Relaxed crystal structures

Ca2OClF (I-4m2), relaxed in r2SCAN:
{"group": "I-4m2", "cell": {"a": 3.911, "c": 12.192}, "sites": [["Ca", "4e", 0, 0, 0.337], ["O", "2c", 0, 0.5, 0.25], ["F", "2d", 0, 0.5, 0.75], ["Cl", "2a", 0, 0, 0]]}

K2Ca2NClF2 (R-3m), relaxed in r2SCAN:
{"group": "R-3m", "cell": {"a": 3.661, "c": 38.959}, "sites": [["K", "6c", 0, 0, 0.3877], ["Ca", "6c", 0, 0, 0.1354], ["F", "6c", 0, 0, 0.2386], ["Cl", "3a", 0, 0, 0], ["N", "3b", 0, 0, 0.5]]}

Cs2Ca5ClF11 (Cmmm), relaxed in r2SCAN:
{"group": "Cmmm", "cell": {"a": 7.634, "b": 7.98, "c": 21.808}, "sites": [["Cl", "4i", 0, 0.2525, 0], ["Cs", "8o", 0.2511, 0, 0.0973], ["F", "4l", 0, 0.5, 0.1939], ["F", "8m", 0.25, 0.25, 0.1943], ["Ca", "8n", 0, 0.2715, 0.253], ["F", "4k", 0, 0, 0.3009], ["F", "4l", 0, 0.5, 0.3169], ["F", "8m", 0.25, 0.25, 0.3182], ["Ca", "8o", 0.2471, 0, 0.3758], ["F", "4k", 0, 0, 0.4367], ["F", "4l", 0, 0.5, 0.4387], ["F", "8m", 0.25, 0.25, 0.4383], ["Ca", "4j", 0, 0.2528, 0.5]]}

Cs3Ca7Cl2F15 (Cmmm), relaxed in r2SCAN:
{"group": "Cmmm", "cell": {"a": 7.685, "b": 7.918, "c": 31.508}, "sites": [["Cs", "4g", 0.2495, 0, 0], ["Cl", "8n", 0, 0.2513, 0.0679], ["Cs", "8o", 0.2515, 0, 0.1355], ["F", "4l", 0, 0.5, 0.202], ["F", "8m", 0.25, 0.25, 0.203], ["Ca", "8n", 0, 0.2708, 0.2432], ["F", "4k", 0, 0, 0.2759], ["F", "4l", 0, 0.5, 0.2875], ["F", "8m", 0.25, 0.25, 0.2886], ["Ca", "8o", 0.2478, 0, 0.3284], ["F", "4k", 0, 0, 0.3693], ["F", "4l", 0, 0.5, 0.3718], ["F", "8m", 0.25, 0.25, 0.3723], ["Ca", "8n", 0, 0.2514, 0.4143], ["F", "4k", 0, 0, 0.4562], ["F", "4l", 0, 0.5, 0.4569], ["F", "8m", 0.25, 0.25, 0.4578], ["Ca", "4h", 0.2497, 0, 0.5]]}

Cs2Ca9S9BrCl (P4/mmm), relaxed in r2SCAN:
{"group": "P4/mmm", "cell": {"a": 5.704, "c": 36.749}, "sites": [["Cl", "1a", 0, 0, 0], ["Cl", "1c", 0.5, 0.5, 0], ["Cs", "4i", 0, 0.5, 0.0572], ["Br", "2g", 0, 0, 0.108], ["Ca", "2g", 0, 0, 0.1903], ["Ca", "2h", 0.5, 0.5, 0.1937], ["S", "4i", 0, 0.5, 0.1892], ["S", "2g", 0, 0, 0.2675], ["S", "2h", 0.5, 0.5, 0.2683], ["Ca", "4i", 0, 0.5, 0.2672], ["Ca", "2g", 0, 0, 0.3449], ["Ca", "2h", 0.5, 0.5, 0.3455], ["S", "4i", 0, 0.5, 0.345], ["S", "2g", 0, 0, 0.4225], ["S", "2h", 0.5, 0.5, 0.4226], ["Ca", "4i", 0, 0.5, 0.4225], ["Ca", "1b", 0, 0, 0.5], ["Ca", "1d", 0.5, 0.5, 0.5], ["S", "2e", 0, 0.5, 0.5]]}

Cs4Ca10BrClF22 (Amm2), no spin, relaxed in r2SCAN:
{"group": "Amm2", "cell": {"a": 21.978, "b": 7.644, "c": 7.994}, "sites": [["Cl", "2a", 0, 0, 0.2532], ["Br", "2a", 0, 0, 0.7481], ["Cs", "8f", 0.1008, 0.2509, 0.0002], ["F", "4c", 0.1966, 0, 0.5], ["F", "8f", 0.1969, 0.2499, 0.25], ["Ca", "4c", 0.2551, 0, 0.2716], ["Ca", "4c", 0.255, 0, 0.7285], ["F", "4c", 0.3024, 0, 0], ["F", "4c", 0.3184, 0, 0.5001], ["F", "8f", 0.3197, 0.25, 0.25], ["Ca", "8f", 0.3769, 0.2471, 0], ["F", "4c", 0.4371, 0, 0], ["F", "4c", 0.4392, 0, 0.5], ["F", "8f", 0.4389, 0.25, 0.25], ["Ca", "2b", 0.5, 0, 0.2529], ["Ca", "2b", 0.5, 0, 0.7472]]}

Cs5Ca10Br2Cl2F21 (C2), relaxed in r2SCAN:
{"group": "C2", "cell": {"a": 97.645, "b": 5.535, "c": 5.534, "beta": 90.01}, "sites": [["F", "2a", 0, 0, 0], ["F", "2a", 0, 0.5, 0], ["F", "2b", 0, 0, 0.5], ["F", "2b", 0, 0.5, 0.5], ["Ca", "4c", 0.0138, 0.25, 0.2501], ["Ca", "4c", 0.0138, 0.7498, 0.7499], ["F", "4c", 0.0277, 0, 0], ["F", "4c", 0.0276, 0.5, 0.5], ["F", "4c", 0.0275, 0.5, 0], ["F", "4c", 0.0275, 0, 0.5], ["Ca", "4c", 0.0414, 0.2499, 0.7501], ["Ca", "4c", 0.0414, 0.7499, 0.25], ["F", "4c", 0.0556, 0.0001, 0], ["F", "4c", 0.0552, 0.5, 0.5001], ["F", "4c", 0.055, 0.5, 0.0001], ["F", "4c", 0.055, 0, 0.5], ["Ca", "4c", 0.069, 0.2511, 0.2512], ["Ca", "4c", 0.069, 0.7489, 0.749], ["F", "4c", 0.0837, 0.0001, 0.0002], ["F", "4c", 0.0828, 0.5002, 0.5], ["F", "4c", 0.0823, 0.5, 0.0001], ["F", "4c", 0.0823, 0.0001, 0.5002], ["Ca", "4c", 0.0966, 0.2486, 0.7515], ["Ca", "4c", 0.0966, 0.7514, 0.2487], ["F", "4c", 0.1137, 0.0004, -0.0002], ["F", "4c", 0.1098, 0.5001, 0.5001], ["F", "4c", 0.1095, 0.5004, 0.0001], ["F", "4c", 0.1095, 0.0001, 0.4998], ["Ca", "4c", 0.1241, 0.2705, 0.27], ["Ca", "4c", 0.1241, 0.7302, 0.7297], ["F", "4c", 0.1376, 0.5008, 0.4995], ["F", "4c", 0.1369, 0.5003, -0.0003], ["F", "4c", 0.1369, 0.0007, 0.4997], ["Cs", "4c", 0.1588, 0.2527, 0.7483], ["Cs", "4c", 0.1588, 0.7495, 0.2515], ["Cl", "4c", 0.1815, 0.2521, 0.2509], ["Br", "4c", 0.1815, 0.7502, 0.7491], ["Cs", "4c", 0.2043, 0.2508, 0.7501], ["Cs", "4c", 0.2043, 0.7513, 0.2497], ["Br", "4c", 0.2272, 0.2512, 0.25], ["Cl", "4c", 0.2272, 0.7511, 0.7499], ["Cs", "4c", 0.25, 0.2512, 0.75]]}

Cs5Ca10Br2Cl2F21 (C2), relaxed in PBEsol:
{"group": "C2", "cell": {"a": 96.403, "b": 5.504, "c": 5.504, "beta": 90}, "sites": [["F", "2a", 0, 0, 0], ["F", "2a", 0, 0.5, 0], ["F", "2b", 0, 0, 0.5], ["F", "2b", 0, 0.5001, 0.5], ["Ca", "4c", 0.0139, 0.2501, 0.2501], ["Ca", "4c", 0.0139, 0.7499, 0.7499], ["F", "4c", 0.028, 0, 0], ["F", "4c", 0.0279, 0.5, 0.5], ["F", "4c", 0.0278, 0.5001, 0], ["F", "4c", 0.0278, 0, 0.5], ["Ca", "4c", 0.0418, 0.2499, 0.7501], ["Ca", "4c", 0.0418, 0.75, 0.25], ["F", "4c", 0.0562, 0, 0.0001], ["F", "4c", 0.0558, 0.5001, 0.5], ["F", "4c", 0.0555, 0.5, 0], ["F", "4c", 0.0555, 0, 0.5001], ["Ca", "4c", 0.0697, 0.2511, 0.2512], ["Ca", "4c", 0.0697, 0.7488, 0.7488], ["F", "4c", 0.0847, 0.0002, -0.0001], ["F", "4c", 0.0837, 0.4999, 0.5002], ["F", "4c", 0.0832, 0.5002, 0.0001], ["F", "4c", 0.0832, 0, 0.4999], ["Ca", "4c", 0.0977, 0.2485, 0.7514], ["Ca", "4c", 0.0976, 0.7514, 0.2485], ["F", "4c", 0.115, 0.0008, -0.0009], ["F", "4c", 0.111, 0.5003, 0.4997], ["F", "4c", 0.1106, 0.5006, -0.0005], ["F", "4c", 0.1106, 0.0004, 0.4994], ["Ca", "4c", 0.1255, 0.2705, 0.27], ["Ca", "4c", 0.1255, 0.7299, 0.7294], ["F", "4c", 0.1391, 0.5001, 0.4997], ["F", "4c", 0.1383, 0.5002, -0.0003], ["F", "4c", 0.1383, 0.0003, 0.4992], ["Cs", "4c", 0.1602, 0.2522, 0.7481], ["Cs", "4c", 0.1602, 0.7479, 0.2523], ["Cl", "4c", 0.1825, 0.2513, 0.2511], ["Br", "4c", 0.1826, 0.7495, 0.7493], ["Cs", "4c", 0.205, 0.25, 0.7503], ["Cs", "4c", 0.205, 0.7506, 0.2498], ["Br", "4c", 0.2275, 0.2505, 0.2501], ["Cl", "4c", 0.2275, 0.7504, 0.75], ["Cs", "4c", 0.25, 0.2505, 0.75]]}

Cs5Ca10Br2Cl2F21 (C2/m), relaxed in r2SCAN:
{"group": "C2/m", "cell": {"a": 136.689, "b": 3.922, "c": 5.545, "beta": 89.97}, "sites": [["Cs", "4i", 0.0117, 0, 0.2498], ["Br", "4i", 0.5121, 0, 0.7498], ["Cs", "4i", 0.0361, 0, 0.7495], ["Br", "4i", 0.5353, 0, 0.2495], ["Cs", "4i", 0.0586, 0, 0.2491], ["Cl", "4i", 0.5589, 0, 0.7492], ["Cs", "4i", 0.0817, 0, 0.7481], ["Cl", "4i", 0.5802, 0, 0.2492], ["Cs", "4i", 0.1013, 0, 0.2361], ["F", "4i", 0.6023, 0, 0.7754], ["Ca", "4i", 0.6189, 0, 0.7512], ["F", "4i", 0.1188, 0, -0.0107], ["F", "4i", 0.1185, 0, 0.5073], ["Ca", "4i", 0.1322, 0, 0.2512], ["F", "4i", 0.6324, 0, 0.005], ["F", "4i", 0.6324, 0, 0.498], ["Ca", "4i", 0.6463, 0, 0.7515], ["F", "4i", 0.1462, 0, -0.0009], ["F", "4i", 0.1462, 0, 0.5036], ["Ca", "4i", 0.16, 0, 0.2512], ["F", "4i", 0.66, 0, 0.0034], ["F", "4i", 0.66, 0, 0.499], ["Ca", "4i", 0.6739, 0, 0.751], ["F", "4i", 0.1739, 0, -0.0012], ["F", "4i", 0.1739, 0, 0.5033], ["Ca", "4i", 0.1877, 0, 0.2509], ["F", "4i", 0.6877, 0, 0.0031], ["F", "4i", 0.6877, 0, 0.4986], ["Ca", "4i", 0.7016, 0, 0.7507], ["F", "4i", 0.2016, 0, -0.0016], ["F", "4i", 0.2016, 0, 0.5029], ["Ca", "4i", 0.2154, 0, 0.2505], ["F", "4i", 0.7154, 0, 0.0027], ["F", "4i", 0.7154, 0, 0.4982], ["Ca", "4i", 0.7292, 0, 0.7503], ["F", "4i", 0.2292, 0, -0.0019], ["F", "4i", 0.2292, 0, 0.5025], ["Ca", "4i", 0.2431, 0, 0.2501], ["F", "4i", 0.7431, 0, 0.0023], ["F", "4i", 0.7431, 0, 0.4979]]}

Cs5Ca10Br2Cl2F21 (Cmcm), relaxed in r2SCAN:
{"group": "Cmcm", "cell": {"a": 3.904, "b": 136.52, "c": 5.555}, "sites": [["Cs", "4c", 0, 0.0084, 0.25], ["Cs", "4c", 0, 0.0518, 0.25], ["Cs", "4c", 0, 0.0991, 0.25], ["Cs", "4c", 0, 0.9243, 0.25], ["Cs", "4c", 0, 0.9721, 0.25], ["Ca", "4c", 0, 0.1317, 0.25], ["Ca", "4c", 0, 0.1597, 0.25], ["Ca", "4c", 0, 0.1875, 0.25], ["Ca", "4c", 0, 0.2153, 0.25], ["Ca", "4c", 0, 0.2431, 0.25], ["Ca", "4c", 0, 0.2708, 0.25], ["Ca", "4c", 0, 0.2986, 0.25], ["Ca", "4c", 0, 0.3263, 0.25], ["Ca", "4c", 0, 0.354, 0.25], ["Ca", "4c", 0, 0.3811, 0.25], ["Br", "4c", 0, 0.4482, 0.25], ["Br", "4c", 0, 0.5755, 0.25], ["Cl", "4c", 0, 0.4017, 0.25], ["Cl", "4c", 0, 0.5295, 0.25], ["F", "4c", 0, 0.4912, 0.25], ["F", "8f", 0, 0.1181, 0.509], ["F", "8f", 0, 0.1458, 0.5019], ["F", "8f", 0, 0.1736, 0.5018], ["F", "8f", 0, 0.2014, 0.5019], ["F", "8f", 0, 0.2292, 0.5019], ["F", "8f", 0, 0.2569, 0.5019], ["F", "8f", 0, 0.2847, 0.5019], ["F", "8f", 0, 0.3125, 0.5019], ["F", "8f", 0, 0.3402, 0.5019], ["F", "8f", 0, 0.3679, 0.503]]}
